Relaxed point defects in Ag6SiSO8 (I41/amd)

Each is one defect in a periodic cell, named by the atoms that it adds and removes. Nearby atoms may have rearranged, and its site needn't be the most stable one. Unless it was free, the lattice is the bulk crystal's, which may come from another functional.

One O vacancy (Ag24O31S4Si4), relaxed in r2SCAN:
63
Lattice="-6.9337 -6.9337 0 -3.4669 3.4669 9.0276 -13.8675 13.8675 18.0552" pbc="T T T"
Ag -6.921 -5.232 2.019
O -2.29 1.747 3.137
O -6.914 -3.124 3.214
Ag -8.607 -3.235 4.609
Ag -5.233 -0.313 4.557
O -10.403 -3.114 5.885
O -5.737 1.757 5.945
Ag -6.939 -1.721 6.532
Si -10.341 -1.766 6.814
S -6.95 1.853 6.796
O -6.951 3.164 7.506
O -8.95 -1.808 7.702
O -11.66 -1.728 7.797
O -6.945 0.745 7.783
Ag -8.947 -0.036 9.047
Ag -11.817 -0.011 9.092
Ag -9.012 3.461 9.073
Ag -4.881 3.453 9.074
O -11.775 1.699 10.426
O -9.064 1.722 10.374
O -6.948 6.358 10.391
O -6.94 3.934 10.476
Ag -10.43 5.206 11.051
Si -10.402 1.705 11.325
S -6.958 5.175 11.291
Ag -13.862 1.685 11.593
O -12.638 5.165 12.139
O -8.185 5.2 12.128
O -10.404 3.065 12.249
O -10.437 7.331 12.297
Ag -15.536 3.164 13.549
Ag -12.115 3.136 13.579
Ag -8.664 7.243 13.581
Ag -12.178 7.252 13.594
O -13.809 3.062 14.925
O -13.882 7.298 14.939
O -11.633 5.217 14.978
O -16.122 5.173 15.118
Ag -10.413 8.924 15.671
S -17.342 4.586 15.798
Si -13.947 8.654 15.86
Ag -13.88 5.173 16.129
O -15.338 8.612 16.746
O -12.628 8.696 16.842
O -17.346 5.057 17.228
Ag -19.297 6.83 18.036
Ag -15.397 6.829 18.027
Ag -15.339 10.393 18.085
Ag -12.475 10.419 18.133
O -15.224 12.136 19.428
O -17.348 7.451 19.452
O -17.34 9.878 19.493
O -12.514 12.117 19.479
S -17.329 8.65 20.329
Si -13.887 12.146 20.385
Ag -17.363 12.107 20.638
O -18.529 8.645 21.203
O -13.885 13.511 21.296
Ag -15.695 13.585 22.578
Ag -19.116 10.642 22.671
O -17.412 13.477 23.964
O -22.025 8.641 24.139
Ag -17.343 15.588 25.157

N in place of one O atom (Ag24NO31S4Si4, charge -1), relaxed in r2SCAN:
64
Lattice="-6.9337 -6.9337 0 6.9337 -6.9337 0 3.4669 -3.4669 9.0276" pbc="T T T"
Ag -1.442 -10.377 0.024
Ag 1.413 -10.411 0.041
Ag -5.515 -6.929 0.009
Ag -1.445 -6.908 0.001
O 5.607 -8.726 1.331
O -1.372 -8.619 1.338
O 1.39 -1.733 1.334
O 3.483 -10.903 1.421
O 1.347 -8.697 1.355
O 3.463 -6.461 1.373
O -3.456 -6.39 1.415
O 3.466 -4.042 1.352
Ag -0.015 -12.132 1.968
Ag 0.017 -5.19 1.97
S 3.467 -5.239 2.217
S 3.477 -12.117 2.27
Si -0.019 -8.652 2.274
Si 0.03 -1.747 2.262
Ag -3.469 -8.671 2.602
Ag 3.483 -8.684 2.559
O 2.265 -12.114 3.119
O -2.246 -5.182 3.123
O 2.257 -5.235 3.068
O 4.678 -5.24 3.065
O -0.07 -10.006 3.208
O 0.027 -7.284 3.177
O 6.922 -7.309 3.164
O 0.063 -3.091 3.211
Ag 1.743 -14.142 4.541
Ag 1.691 -10.101 4.529
Ag 5.253 -10.108 4.54
Ag -1.798 -10.036 4.525
Ag 5.188 -7.253 4.492
Ag -1.769 -7.209 4.535
Ag 1.761 -7.247 4.498
Ag 1.816 -3.121 4.516
O -1.135 -12.192 5.84
N -3.456 -10.022 5.789
O 3.474 -10.011 5.82
O 1.13 -5.266 5.846
O 1.269 -12.108 5.945
O 5.658 -12.14 5.944
O 3.475 -7.297 5.854
O 3.446 -14.142 5.974
Ag -0.062 -8.686 6.467
Ag 6.983 -8.692 6.482
S 0.024 -12.152 6.747
S -0.033 -5.237 6.749
Si 3.452 -15.565 6.797
Si 3.471 -8.667 6.762
Ag 3.475 -5.07 6.881
Ag 3.46 -12.101 7.122
O 0.023 -13.361 7.603
O 6.948 -10.962 7.605
O -0.036 -10.948 7.607
O -0.027 -6.442 7.612
O 2.098 -8.675 7.674
O 4.823 -8.676 7.698
O 2.101 -15.596 7.755
O -2.125 -8.64 7.758
Ag 4.912 -10.428 9.022
Ag 8.978 -10.446 9.015
Ag 2.048 -6.949 9.003
Ag 4.907 -6.913 8.997

N in place of one O atom (Ag24NO31S4Si4, charge +1), relaxed in r2SCAN:
64
Lattice="-6.9337 -6.9337 0 6.9337 -6.9337 0 3.4669 -3.4669 9.0276" pbc="T T T"
Ag -1.433 -10.394 0.006
Ag 1.431 -10.402 0.028
Ag -1.448 -6.915 0.021
Ag 1.437 -6.943 0.024
Ag -1.425 -3.471 0.007
O -1.374 -8.667 1.332
O 5.625 -8.692 1.343
O 3.491 -4.051 1.331
O 3.469 -10.908 1.448
O 1.334 -8.691 1.358
O 3.479 -6.47 1.405
O -3.457 -6.4 1.419
O 1.397 -1.725 1.354
Ag 0.01 -12.142 2.003
Ag 0.011 -5.183 1.997
S 3.483 -5.231 2.223
S 3.479 -12.133 2.285
Si -0.028 -8.671 2.282
Si 0.038 -1.736 2.284
Ag 3.488 -8.671 2.549
Ag -3.464 -8.716 2.57
O 2.269 -12.146 3.146
O -2.24 -5.204 3.137
O 2.27 -5.2 3.074
O 4.691 -5.211 3.082
O -0.066 -10.015 3.24
O -0.018 -7.31 3.211
O 6.949 -7.311 3.218
O 0.064 -3.074 3.253
Ag -1.798 -10.067 4.546
Ag 1.719 -10.09 4.504
Ag 5.221 -10.084 4.516
Ag -1.719 -7.231 4.548
Ag 1.755 -7.222 4.515
Ag 5.189 -7.229 4.521
Ag 1.808 -3.139 4.547
Ag 1.729 -14.161 4.552
O -1.049 -12.121 5.738
O 3.479 -14.219 5.835
N -3.46 -10.073 5.798
O 3.468 -9.956 5.79
O 1.053 -5.196 5.77
O 3.474 -7.255 5.888
O 1.344 -12.115 5.986
O 5.589 -12.121 5.976
Ag -0.003 -8.668 6.493
Ag 6.929 -8.675 6.509
S 0.054 -12.12 6.723
S 6.867 -12.132 6.735
Si 3.468 -15.58 6.773
Si 3.467 -8.643 6.781
Ag 3.476 -5.106 6.855
Ag 3.466 -12.093 7.116
O -0.021 -13.331 7.573
O -0.032 -10.909 7.573
O 6.938 -10.928 7.595
O -0.008 -6.414 7.581
O 2.109 -15.566 7.71
O 2.104 -8.666 7.705
O 4.814 -8.675 7.723
O -2.118 -8.628 7.73
Ag -2.028 -10.402 9.026
Ag 8.977 -10.429 9.007
Ag 4.902 -6.906 9.017

N in place of one O atom (Ag24NO31S4Si4, atomic moments summing to 0.9 μB), relaxed in r2SCAN:
64
Lattice="-6.9337 -6.9337 0 6.9337 -6.9337 0 3.4669 -3.4669 9.0276" pbc="T T T"
Ag -1.438 -10.383 0.004
Ag 1.423 -10.404 0.033
Ag 1.442 -6.953 0.013
Ag -1.446 -6.915 0.012
O -1.373 -8.65 1.337
O 5.612 -8.712 1.335
O 3.482 -4.04 1.343
O 1.389 -1.728 1.339
O 3.473 -10.922 1.433
O 1.342 -8.694 1.364
O 3.478 -6.46 1.386
O -3.462 -6.411 1.424
Ag -0.004 -12.138 1.982
Ag 0.013 -5.189 1.983
S 3.478 -5.231 2.218
S 3.471 -12.138 2.281
Si -0.025 -8.666 2.281
Si 0.031 -1.745 2.269
Ag 3.486 -8.682 2.549
Ag -3.472 -8.689 2.579
O 2.259 -12.138 3.134
O -2.252 -5.207 3.136
O 2.266 -5.217 3.07
O 4.686 -5.218 3.074
O -0.072 -10.013 3.23
O -0.006 -7.303 3.201
O 6.934 -7.312 3.187
O 0.067 -3.085 3.228
Ag -1.816 -10.063 4.532
Ag 1.712 -10.097 4.511
Ag 5.23 -10.104 4.517
Ag 1.758 -7.237 4.505
Ag 5.187 -7.244 4.503
Ag 1.816 -3.138 4.527
Ag 1.712 -14.154 4.555
Ag -1.726 -7.227 4.554
O -1.116 -12.151 5.807
N -3.466 -10.063 5.802
O 3.471 -9.996 5.813
O 1.111 -5.231 5.825
O 3.465 -14.19 5.877
O 1.289 -12.108 5.945
O 5.639 -12.137 5.945
O 3.475 -7.285 5.866
Ag -0.019 -8.677 6.486
Ag 6.938 -8.684 6.492
S 6.89 -12.151 6.744
S 0.033 -12.129 6.734
Si 3.458 -15.575 6.778
Si 3.47 -8.661 6.771
Ag 3.473 -5.105 6.902
Ag 3.462 -12.101 7.103
O 0.012 -13.339 7.588
O -0.029 -10.92 7.588
O 6.936 -10.941 7.598
O -0.024 -6.426 7.601
O 2.099 -15.574 7.714
O 2.103 -8.672 7.69
O 4.821 -8.677 7.709
O -2.122 -8.631 7.728
Ag -2.037 -10.397 9.026
Ag 8.971 -10.436 9.007
Ag 2.043 -6.948 9.02
Ag 4.907 -6.91 9.004

One Ag vacancy (Ag23O32S4Si4), relaxed in r2SCAN:
63
Lattice="-6.9337 -6.9337 0 -3.4669 3.4669 9.0276 -13.8675 13.8675 18.0552" pbc="T T T"
O -2.347 1.732 3.245
O -6.943 -3.011 3.251
Ag -8.662 -3.163 4.513
Ag -5.196 -0.285 4.503
O -10.389 -3.083 5.845
O -5.719 1.742 5.912
Ag -6.952 -1.74 6.491
Si -10.401 -1.733 6.789
S -6.934 1.733 6.767
O -6.923 0.519 7.621
O -6.945 2.948 7.621
O -11.747 -1.743 7.731
O -9.055 -1.724 7.731
Ag -11.823 0.036 9.027
Ag -8.979 0.048 9.024
Ag -4.889 3.419 9.024
Ag -8.959 3.477 9.039
O -11.752 1.763 10.367
O -9.054 1.762 10.375
O -6.877 3.984 10.456
O -6.878 6.409 10.454
Ag -10.401 5.2 10.951
Si -10.407 1.768 11.316
S -6.931 5.198 11.32
Ag -13.867 1.733 11.559
O -12.576 5.202 12.063
O -8.225 5.198 12.063
O -10.408 3.144 12.22
O -10.393 7.257 12.22
Ag -15.606 3.163 13.541
Ag -12.152 3.18 13.534
Ag -12.139 7.219 13.531
Ag -8.649 7.221 13.534
O -13.879 3.083 14.873
O -11.616 5.192 14.94
O -13.879 7.312 14.854
O -16.119 5.192 14.974
Ag -10.382 8.674 15.518
S -17.334 5.2 15.825
Si -13.867 8.667 15.786
Ag -13.875 5.205 16.087
O -17.346 3.985 16.681
O -17.323 6.415 16.681
O -15.223 8.676 16.718
O -12.512 8.658 16.718
Ag -19.379 6.898 18.054
Ag -15.311 6.956 18.068
Ag -15.309 10.39 18.067
Ag -12.424 10.378 18.068
O -15.214 12.105 19.403
O -12.516 12.104 19.395
O -17.391 7.458 19.481
O -17.391 9.884 19.484
S -17.338 8.67 20.347
Si -13.862 12.099 20.344
Ag -17.334 12.134 20.594
O -18.454 8.668 21.301
O -13.858 13.412 21.307
Ag -19.088 10.701 22.563
Ag -15.581 13.567 22.563
O -17.322 13.489 23.881
O -22.016 8.676 24.002
Ag -17.327 15.596 25.114

Pd in place of one Ag atom (Ag23O32PdS4Si4, charge +1), loosely relaxed in r2SCAN:
64
Lattice="-6.9337 -6.9337 0 6.9337 -6.9337 0 3.4669 -3.4669 9.0276" pbc="T T T"
Ag 5.528 -6.932 0.001
Ag -1.458 -3.507 0.006
Ag 1.42 -3.461 0.01
O 1.344 -1.632 1.222
O 1.355 -8.69 1.307
O -1.356 -8.634 1.326
O 5.584 -8.608 1.289
O 3.496 -6.382 1.347
O 3.459 -10.905 1.428
O -3.564 -6.393 1.36
O 3.457 -3.956 1.393
Ag 0.063 -12.132 1.955
Ag 0.018 -5.234 1.953
Si 6.947 -8.612 2.222
S 3.484 -5.185 2.227
S 3.453 -12.139 2.251
Si 0.004 -8.668 2.254
Ag 3.453 -8.652 2.532
Ag -3.444 -8.633 2.527
O -2.233 -5.26 3.05
O 2.276 -5.215 3.084
O 4.701 -5.187 3.067
O 0.047 -3.066 3.093
O 2.284 -12.129 3.16
O -0.012 -10.033 3.17
O 0.029 -7.319 3.195
O 6.973 -7.29 3.19
Ag -1.723 -10.106 4.505
Ag 1.736 -10.104 4.518
Ag 5.254 -10.113 4.463
Ag -1.712 -7.228 4.546
Ag 1.754 -7.236 4.51
Ag 5.203 -7.232 4.497
Ag 1.745 -3.181 4.481
Ag 1.755 -14.144 4.578
O -3.462 -10.034 5.828
O 3.53 -10.02 5.808
O 3.473 -7.308 5.84
O 3.497 -14.259 5.935
O -1.213 -12.157 5.903
O 5.745 -12.114 5.911
O 1.234 -5.211 5.945
O 1.205 -12.067 6.016
Ag 0.011 -8.699 6.483
Ag 6.914 -8.695 6.496
S -0.044 -12.143 6.81
Si -3.47 -8.715 6.8
Si 3.475 -8.675 6.754
S 0.012 -5.208 6.779
Ag 3.487 -12.1 7.062
Ag 3.504 -5.211 7.068
O -0.029 -13.382 7.623
O -0.025 -6.43 7.621
O 2.102 -15.661 7.735
O -0.137 -10.96 7.712
O 6.954 -10.939 7.652
O 2.099 -8.708 7.662
O 4.809 -8.652 7.724
O -2.136 -8.773 7.796
Ag 4.9 -13.886 9.02
Ag 2.017 -13.839 9.012
Pd -2.187 -10.41 9.012
Ag 2.016 -10.398 9.016
Ag 4.904 -10.407 9.026

Pd in place of one Ag atom (Ag23O32PdS4Si4, charge +3), relaxed in r2SCAN:
64
Lattice="-6.9337 -6.9337 0 6.9337 -6.9337 0 3.4669 -3.4669 9.0276" pbc="T T T"
Ag -1.443 -6.916 0.027
Ag 1.451 -6.907 0.031
Ag -1.451 -3.498 0.024
Ag 1.438 -3.482 0.041
O -1.346 -8.672 1.282
O 1.371 -8.666 1.292
O 5.584 -8.662 1.272
O 1.366 -1.732 1.297
O 3.336 -10.922 1.387
O -3.605 -6.415 1.391
O 3.624 -6.409 1.387
O 3.621 -3.98 1.388
Ag -0.002 -5.197 2.079
S 3.322 -12.134 2.224
Si 0.009 -8.7 2.208
S 3.629 -5.194 2.22
Si -0.002 -1.697 2.207
Ag -3.461 -8.66 2.532
Ag 3.476 -8.669 2.529
Pd 0.002 -12.13 2.786
O 2.059 -12.13 3.083
O 0.006 -10.098 3.129
O 6.934 -7.229 3.123
O 2.488 -5.197 3.149
O 4.889 -5.192 3.085
O -0.002 -7.396 3.213
O -2.474 -5.201 3.158
O -0.011 -3 3.213
Ag 5.202 -10.092 4.533
Ag -1.726 -7.243 4.524
Ag 1.741 -7.233 4.521
Ag 1.729 -3.167 4.523
Ag 1.735 -14.199 4.577
Ag -1.735 -10.071 4.572
Ag 1.749 -10.068 4.578
Ag 5.192 -7.266 4.567
O 3.501 -14.253 5.852
O -1.218 -12.134 5.902
O 1.207 -12.143 5.916
O 5.716 -12.141 5.874
O -3.489 -10.024 5.857
O 3.503 -10.018 5.877
O 3.447 -7.319 5.871
O 1.202 -5.197 5.881
Ag 0.001 -8.659 6.541
Ag 6.922 -8.677 6.544
S -0.009 -5.2 6.737
Si 3.469 -15.604 6.789
S -0.011 -12.139 6.767
Si 3.467 -8.666 6.815
Ag 3.472 -12.119 7.024
Ag 3.451 -5.221 7.024
O -0.021 -13.352 7.621
O -0.008 -10.926 7.622
O 6.916 -10.921 7.593
O -0.004 -6.409 7.599
O 2.119 -15.585 7.737
O 2.104 -8.682 7.745
O -2.125 -8.683 7.751
O 4.812 -8.648 7.768
Ag 2.063 -13.818 8.959
Ag 4.887 -13.819 8.956
Ag -2.059 -10.457 8.962
Ag 8.988 -10.435 8.956

Pd in place of one Ag atom (Ag23O32PdS4Si4, atomic moments summing to 1 μB), loosely relaxed in r2SCAN:
64
Lattice="-6.9337 -6.9337 0 6.9337 -6.9337 0 3.4669 -3.4669 9.0276" pbc="T T T"
Ag -1.439 -3.49 0.004
O -1.327 -8.676 1.316
O 1.39 -8.665 1.322
O 5.558 -8.663 1.329
O 3.51 -6.343 1.327
O 1.333 -1.619 1.266
O 3.448 -10.939 1.406
O -3.479 -6.428 1.397
O 3.436 -3.924 1.426
Ag 0.06 -12.158 1.923
Ag 0.031 -5.226 1.936
Si 0.029 -8.691 2.248
Si 6.933 -8.62 2.236
S 3.467 -5.171 2.231
S -3.434 -5.219 2.254
Ag 3.471 -8.661 2.531
Ag -3.453 -8.631 2.53
O -2.171 -5.207 3.035
O 0.035 -10.067 3.149
O 2.243 -5.242 3.065
O 4.666 -5.17 3.094
O 0.067 -3.065 3.126
O 2.35 -12.161 3.183
O 0.019 -7.35 3.201
O 6.913 -7.289 3.198
Ag 1.745 -14.144 4.549
Ag -1.711 -10.112 4.489
Ag 1.753 -10.121 4.506
Ag 5.248 -10.113 4.481
Ag -1.701 -7.239 4.526
Ag 1.764 -7.245 4.513
Ag 5.189 -7.231 4.506
Ag 1.74 -3.162 4.476
O -3.49 -10.015 5.786
O 3.498 -10.029 5.825
O 3.492 -7.312 5.848
O 3.536 -14.24 5.885
O -1.195 -12.132 5.897
O 5.767 -12.099 5.889
O 1.255 -5.234 5.946
O 1.223 -12.123 5.973
Ag 0.015 -8.713 6.477
Ag 6.922 -8.68 6.479
S -0.015 -12.127 6.789
Si -3.473 -8.694 6.76
Si 3.489 -8.678 6.765
S 0.024 -5.231 6.767
Ag 3.501 -12.125 7.058
Ag 3.503 -5.174 7.092
O -0.034 -13.339 7.639
O -0.052 -10.916 7.649
O -0.034 -6.474 7.576
O 2.081 -15.602 7.661
O 6.973 -10.987 7.667
O -2.143 -8.776 7.735
O 2.127 -8.683 7.689
O 4.842 -8.682 7.701
Ag 2.034 -13.858 9
Ag 4.917 -13.906 9.022
Pd -2.199 -10.401 9.009
Ag 2.034 -10.414 9.016
Ag 4.918 -10.414 9.017
Ag 8.976 -10.393 9.016
Ag 4.901 -6.905 9.022

Pd in place of one Ag atom (Ag23O32PdS4Si4, charge +2, atomic moments summing to 1 μB), relaxed in r2SCAN:
64
Lattice="-6.9337 -6.9337 0 6.9337 -6.9337 0 3.4669 -3.4669 9.0276" pbc="T T T"
Ag -1.444 -6.92 0.02
Ag 1.452 -6.904 0.024
Ag -1.454 -3.496 0.017
Ag 1.437 -3.48 0.03
O -1.35 -8.676 1.293
O 1.377 -8.66 1.296
O 5.572 -8.667 1.281
O 1.365 -1.728 1.302
O 3.329 -10.926 1.382
O -3.591 -6.419 1.383
O 3.62 -6.4 1.382
O 3.597 -3.974 1.384
Ag -0.005 -5.195 2.055
S 3.32 -12.139 2.213
Si 0.013 -8.698 2.201
S 3.625 -5.188 2.214
Si -0.007 -1.698 2.199
Ag -3.463 -8.661 2.537
Ag 3.473 -8.665 2.528
Pd 0.004 -12.129 2.767
O 2.053 -12.146 3.065
O 0.018 -10.099 3.116
O 6.923 -7.226 3.108
O 4.893 -5.175 3.064
O 0 -7.39 3.2
O -2.484 -5.197 3.155
O 2.497 -5.199 3.158
O -0.009 -3.003 3.202
Ag 5.198 -10.095 4.522
Ag -1.719 -7.242 4.513
Ag 1.741 -7.233 4.513
Ag 1.719 -3.164 4.515
Ag 1.743 -14.204 4.558
Ag -1.741 -10.067 4.56
Ag 1.753 -10.069 4.563
Ag 5.186 -7.264 4.552
O 3.513 -14.252 5.843
O 1.211 -12.165 5.893
O -1.213 -12.118 5.88
O 5.721 -12.137 5.864
O -3.508 -10.028 5.852
O 3.493 -10.022 5.873
O 3.449 -7.317 5.865
O 1.206 -5.201 5.875
Ag 0.001 -8.661 6.526
Ag 6.922 -8.674 6.528
S -0.006 -12.139 6.743
S -0.007 -5.201 6.728
Si 3.466 -15.604 6.777
Si 3.464 -8.667 6.805
Ag 3.475 -12.119 7.02
Ag 3.454 -5.222 7.022
O -0.036 -13.348 7.6
O 0.015 -10.924 7.593
O 6.921 -10.924 7.585
O -0.007 -6.411 7.586
O 2.112 -15.571 7.714
O -2.123 -8.695 7.726
O 2.101 -8.678 7.729
O 4.817 -8.652 7.744
Ag 2.056 -13.806 8.944
Ag 4.886 -13.817 8.941
Ag -2.057 -10.466 8.948
Ag 8.982 -10.44 8.937

Pd in place of one Ag atom (Ag23O32PdS4Si4, charge -1), loosely relaxed in r2SCAN:
64
Lattice="-6.9337 -6.9337 0 6.9337 -6.9337 0 3.4669 -3.4669 9.0276" pbc="T T T"
Ag 1.442 -10.472 0.01
Ag 5.509 -6.897 0.002
Ag -1.432 -3.525 0.036
O -1.324 -8.697 1.328
O 1.402 -8.648 1.323
O 3.529 -6.337 1.325
O 1.314 -1.571 1.304
O 3.415 -10.97 1.415
O 5.519 -8.783 1.392
O -3.42 -6.452 1.437
O 3.406 -3.922 1.42
Ag 0.038 -12.188 1.874
Ag 0.044 -5.213 1.924
Si 0.041 -8.699 2.243
S 3.468 -5.165 2.226
Si 6.907 -8.637 2.252
S -3.423 -5.234 2.278
Ag 3.475 -8.682 2.543
Ag -3.474 -8.634 2.539
O 0.062 -10.079 3.136
O 2.25 -5.265 3.066
O -2.162 -5.168 3.059
O 4.666 -5.137 3.088
O 0.123 -3.081 3.144
O 2.364 -12.2 3.208
O 0.026 -7.348 3.185
O 6.833 -7.302 3.209
Ag 1.724 -14.16 4.539
Ag -1.717 -10.101 4.478
Ag 1.747 -10.135 4.507
Ag 5.259 -10.112 4.499
Ag 1.776 -7.255 4.514
Ag -1.655 -7.243 4.514
Ag 5.164 -7.244 4.522
Ag 1.756 -3.147 4.473
O 3.609 -14.222 5.838
O -3.519 -9.997 5.771
O 3.458 -10.047 5.842
O 1.194 -12.189 5.926
O -1.22 -12.088 5.903
O 5.79 -12.075 5.898
O 3.504 -7.317 5.866
O 1.27 -5.263 5.951
Ag 0.001 -8.704 6.465
Ag 6.919 -8.666 6.466
Si -3.482 -8.662 6.731
S -0.023 -12.108 6.769
Si 3.49 -8.69 6.772
S 0.044 -5.237 6.777
Ag 3.504 -12.145 7.049
Ag 3.482 -5.119 7.163
O 2.047 -15.47 7.564
O 0.02 -10.874 7.591
O -0.043 -6.482 7.578
O -0.08 -13.288 7.657
O 7.013 -11.001 7.68
O -2.159 -8.799 7.704
O 2.133 -8.667 7.7
O 4.856 -8.718 7.685
Ag 2.036 -13.823 8.965
Pd -2.21 -10.386 9.019
Ag 2.04 -10.425 9.018
Ag 4.927 -10.422 9.012
Ag 4.888 -6.874 9.007

Al in place of one Si atom (Ag60AlO80S10Si9, charge -1), relaxed in r2SCAN:
160
Lattice="10.4006 3.4669 -9.0276 -3.4669 10.4006 -9.0276 10.4006 3.4669 9.0276" pbc="T T T"
Si 6.942 12.147 -15.802
O 6.94 13.503 -14.874
Ag 5.202 10.707 -13.544
Ag 8.671 10.7 -13.543
Ag 8.67 13.57 -13.536
O 8.121 8.667 -12.16
O 3.465 10.778 -12.215
O 10.403 10.77 -12.214
O 10.408 13.483 -12.203
O 12.654 15.602 -12.134
Ag 6.934 12.134 -11.565
S 6.906 8.666 -11.314
Si 3.465 12.134 -11.284
Si 10.405 12.123 -11.278
S 13.865 15.601 -11.283
Ag 10.401 8.667 -10.966
O 6.896 7.453 -10.466
O 6.899 9.877 -10.464
O 2.109 12.135 -10.355
O 4.82 12.133 -10.354
O 9.046 12.119 -10.351
O 11.764 12.119 -10.352
O 13.866 14.39 -10.431
Ag 4.904 6.933 -9.034
Ag 8.961 6.955 -9.037
Ag 11.84 6.952 -9.035
Ag -2.03 10.429 -9.007
Ag 2.042 10.395 -9.027
Ag 4.909 10.391 -9.027
Ag 8.962 10.382 -9.035
Ag 11.842 10.377 -9.035
Ag 8.962 13.839 -9.006
Ag 11.836 13.846 -9.017
O 8.936 8.669 -7.761
O 11.867 8.662 -7.759
O -2.101 8.675 -7.702
O 2.122 8.656 -7.695
O 4.837 8.658 -7.69
O 15.987 15.614 -7.705
O 6.9 3.946 -7.624
O 6.9 6.363 -7.639
O 0.036 10.879 -7.612
O 6.896 10.972 -7.63
O 13.901 10.972 -7.639
O 6.899 13.39 -7.609
O 13.9 13.39 -7.623
Ag 3.459 5.194 -7.061
Ag 3.467 12.134 -7.059
Ag 10.399 5.247 -7.039
Ag 10.399 12.086 -7.037
S 6.899 5.165 -6.777
Si 3.479 8.658 -6.765
Al 10.401 8.665 -6.771
S 6.898 12.169 -6.766
S 13.901 12.17 -6.776
Ag 0.007 8.66 -6.485
Ag 6.982 8.667 -6.502
Ag 13.82 8.668 -6.501
Ag 13.866 15.601 -6.483
O 1.209 5.198 -5.92
O 5.678 5.165 -5.934
O 8.096 5.161 -5.912
O 12.706 5.165 -5.906
O 5.677 12.168 -5.92
O 8.095 12.169 -5.903
O 12.704 12.172 -5.912
O 15.122 12.169 -5.933
O 10.398 7.2 -5.781
O 3.472 7.3 -5.837
O 3.479 10.013 -5.834
O 10.401 10.13 -5.781
O 10.393 14.231 -5.849
O 17.342 14.255 -5.846
Ag 5.196 3.158 -4.517
Ag 8.671 3.171 -4.515
Ag 1.734 7.228 -4.514
Ag 5.227 7.231 -4.533
Ag 8.689 7.228 -4.505
Ag 12.111 7.224 -4.505
Ag 15.578 7.229 -4.524
Ag 1.744 10.098 -4.504
Ag 5.223 10.105 -4.525
Ag 8.689 10.107 -4.504
Ag 12.112 10.105 -4.506
Ag 15.575 10.103 -4.534
Ag 8.668 14.164 -4.506
Ag 12.125 14.16 -4.512
O -0.003 3.098 -3.188
O 6.933 3.089 -3.187
O 6.95 7.315 -3.191
O 13.852 7.303 -3.19
O 6.948 10.032 -3.188
O 13.852 10.02 -3.193
O 2.277 5.199 -3.134
O 4.698 5.2 -3.149
O 9.188 5.165 -3.075
O 11.612 5.161 -3.071
O 4.675 12.135 -3.108
O 16.1 12.134 -3.148
O 9.187 12.17 -3.073
O 11.611 12.167 -3.075
Ag 10.399 8.666 -2.574
Ag 3.464 1.732 -2.538
Ag 3.473 8.664 -2.544
Ag 17.325 8.668 -2.542
S 3.492 5.2 -2.288
Si 6.944 8.672 -2.263
Si 13.855 8.663 -2.265
S 10.399 5.171 -2.224
S 10.399 12.16 -2.224
Ag 6.93 5.204 -1.978
Ag 13.865 5.193 -1.968
Ag 6.934 12.143 -1.97
Ag 13.868 12.13 -1.976
O 3.5 3.989 -1.437
O 10.398 3.964 -1.363
O 3.502 6.413 -1.439
O 10.398 6.385 -1.377
O 17.333 6.411 -1.402
O 10.4 10.946 -1.378
O 10.401 13.366 -1.363
O 1.352 1.749 -1.325
O 5.583 8.674 -1.338
O 8.298 8.671 -1.327
O 12.501 8.665 -1.33
O 15.215 8.662 -1.338
O 19.436 8.682 -1.327
Ag 5.494 3.474 0
Ag 8.359 3.471 0.001
Ag 5.492 6.934 -0.007
Ag 8.365 6.936 0
Ag 12.423 6.931 -0.002
Ag 15.295 6.924 -0.009
Ag 19.363 6.957 0.011
Ag 5.502 10.413 -0.01
Ag 8.373 10.406 -0.002
Ag 12.434 10.395 0
O 5.564 5.207 1.335
O 8.279 5.208 1.334
O 12.502 5.193 1.325
O 15.215 5.188 1.321
O 3.506 2.896 1.396
O 10.398 7.456 1.403
O 10.402 9.877 1.402
Ag 6.94 8.674 1.966
S 3.503 1.699 2.259
Si 6.921 5.208 2.262
Si 13.859 5.188 2.252
S 10.4 8.667 2.255
Ag 10.394 5.207 2.547
O 4.723 1.7 3.106
O 9.189 8.669 3.106
O 6.92 3.853 3.193
O 13.858 6.546 3.181
O 6.927 6.566 3.189
Ag 8.655 3.772 4.524
Ag 8.662 6.642 4.515
Ag 12.13 6.635 4.512
O 10.394 3.851 5.85
Si 10.395 5.212 6.775
